Relaxed structures: In0.375Ga0.625As0.125Sb0.875/Al0.4375Ga0.5625As0.125Sb0.875 on In0.375Ga0.625As0.125Sb0.875(001)

Each layer is strained to the substrate's lattice, and an alloy is one quasirandom cell.

Bulk In0.375Ga0.625As0.125Sb0.875, strained in its (001) plane (2 As, 10 Ga, 6 In and 14 Sb atoms), relaxed in r2SCAN+rVV10:
32
Lattice="8.7808 0 0 0 8.7808 0 0 0 12.4277" pbc="T T T"
Ga 4.499 4.434 0.915
In 8.673 4.435 0.904
In 4.492 8.735 0.908
In 8.673 8.727 0.907
Sb 2.294 4.411 2.396
As 6.48 4.415 2.421
Sb 2.192 8.771 2.501
As 6.58 8.766 2.526
Ga 6.546 2.229 3.798
Ga 6.545 6.561 3.793
Ga 2.223 2.233 3.924
Ga 2.223 6.557 3.923
Sb 8.752 2.295 5.329
Sb 8.75 6.495 5.283
Sb 4.41 2.195 5.432
Sb 4.411 6.587 5.387
Ga 4.405 4.42 6.91
Ga 8.765 4.426 6.902
Ga 4.407 8.75 6.92
In 8.773 8.758 6.92
Sb 2.196 4.468 8.409
Sb 6.586 4.474 8.409
Sb 2.302 8.696 8.523
Sb 6.487 8.69 8.519
In 6.551 2.228 10.05
Ga 6.555 6.544 10.046
In 2.241 2.23 10.105
Ga 2.235 6.543 10.08
Sb 8.758 6.58 11.525
Sb 4.426 6.48 11.642
Sb 8.756 2.189 11.709
Sb 4.431 2.297 11.826

Bulk Al0.4375Ga0.5625As0.125Sb0.875, strained in its (001) plane (7 Al, 2 As, 9 Ga and 14 Sb atoms), relaxed in r2SCAN+rVV10:
32
Lattice="8.7808 0 0 0 8.7808 0 0 0 11.8932" pbc="T T T"
Al 0.002 0.001 0.744
Al 4.384 0.113 0.659
Ga 4.31 4.311 0.74
Ga 0.092 4.386 0.805
Sb 2.215 0.014 2.216
Sb 6.564 0.004 2.21
As 2.214 4.369 2.187
Sb 6.576 4.381 2.199
Al 2.197 2.31 3.626
Al 2.21 6.463 3.6
Al 6.587 2.2 3.724
Ga 6.567 6.572 3.697
Sb 0.024 2.22 5.186
Sb 4.37 2.214 5.188
Sb 0.009 6.555 5.174
Sb 4.377 6.564 5.177
Al 0.012 0.009 6.695
Ga 4.391 4.394 6.693
Ga 8.776 4.377 6.721
Ga 4.374 8.774 6.671
Sb 2.219 0.011 8.21
Sb 6.556 0.013 8.214
Sb 2.213 4.38 8.198
Sb 6.563 4.378 8.204
Ga 2.204 6.577 9.659
Ga 6.574 6.564 9.692
Al 2.311 2.202 9.755
Ga 6.484 2.219 9.761
Sb 0.008 2.216 11.164
As 4.38 2.224 11.184
Sb 0.019 6.562 11.164
Sb 4.37 6.571 11.176

A superlattice of the two layers (12 Al, 7 As, 27 Ga, 9 In and 41 Sb atoms), relaxed in r2SCAN:
96
Lattice="8.7808 0 0 0 8.7808 0 0 0 36.4813" pbc="T T T"
In 4.466 0.007 0.889
Ga 4.504 4.389 0.908
In 8.663 4.403 0.922
In 8.696 8.771 0.877
Sb 2.297 4.388 2.396
As 6.472 4.387 2.43
Sb 2.189 0.01 2.508
As 6.581 0.009 2.484
Ga 6.544 2.217 3.812
Ga 6.541 6.571 3.766
Ga 2.22 2.235 3.947
Ga 2.223 6.554 3.906
Sb 8.748 2.292 5.346
Sb 8.747 6.5 5.272
Sb 4.41 2.19 5.447
Sb 4.411 6.592 5.379
Ga 4.405 4.425 6.912
Ga 8.76 4.433 6.902
Ga 4.403 8.746 6.932
In 8.771 8.752 6.933
Sb 2.194 4.469 8.418
Sb 6.583 4.477 8.416
Sb 2.301 8.696 8.539
Sb 6.482 8.689 8.532
In 2.243 2.231 10.127
In 6.547 2.231 10.064
Ga 2.237 6.542 10.092
Ga 6.55 6.543 10.058
Sb 8.754 6.584 11.531
Sb 8.751 2.179 11.729
Sb 4.428 6.476 11.661
Sb 4.435 2.303 11.857
In 8.675 4.44 13.331
Ga 4.5 4.442 13.383
In 4.503 8.729 13.356
In 8.663 8.715 13.361
Sb 2.275 4.422 14.849
As 6.503 4.421 14.872
Sb 2.195 8.754 14.936
As 6.579 8.754 15.002
Ga 2.208 2.222 16.339
Ga 6.563 2.244 16.251
Ga 6.562 6.539 16.29
Ga 2.211 6.561 16.395
Sb 4.396 2.222 17.836
Sb 8.768 2.243 17.794
Sb 8.767 6.538 17.822
Sb 4.4 6.558 17.865
Al 4.407 0.002 19.327
Al 8.762 0.003 19.269
Ga 0.069 4.388 19.385
Ga 4.318 4.388 19.399
Sb 2.177 0.001 20.798
As 2.189 4.388 20.796
Sb 6.588 4.393 20.84
Sb 6.602 8.772 20.838
Al 2.191 2.307 22.218
Al 2.18 6.471 22.222
Al 6.591 2.198 22.339
Ga 6.6 6.574 22.344
Sb 0.029 2.22 23.802
Sb 4.364 2.211 23.79
Sb 0.019 6.557 23.835
Sb 4.374 6.569 23.779
Al 0.016 0.02 25.329
Ga 4.388 4.395 25.304
Ga 4.371 8.775 25.288
Ga -0.001 4.367 25.357
Sb 2.222 0.015 26.835
Sb 6.555 0.015 26.837
Sb 2.217 4.378 26.828
Sb 6.561 4.375 26.833
Ga 2.204 6.582 28.286
Ga 6.575 6.567 28.324
Al 2.312 2.2 28.384
Ga 6.483 2.215 28.395
Sb 0.015 2.205 29.806
As 4.373 2.222 29.81
Sb 0.026 6.575 29.805
Sb 4.365 6.574 29.805
Al 4.373 0.116 31.181
Al 0.017 0.003 31.311
Ga 4.305 4.309 31.259
Ga 0.106 4.387 31.325
Sb 6.541 0.009 32.733
As 2.221 4.37 32.727
Sb 6.578 4.378 32.692
Sb 2.243 0.018 32.792
Al 6.572 2.215 34.233
Al 2.219 2.33 34.202
Al 2.238 6.448 34.168
Ga 6.536 6.56 34.192
Sb 8.759 6.56 35.631
Sb 8.778 2.222 35.68
Sb 4.407 2.308 35.764
Sb 4.41 6.48 35.764
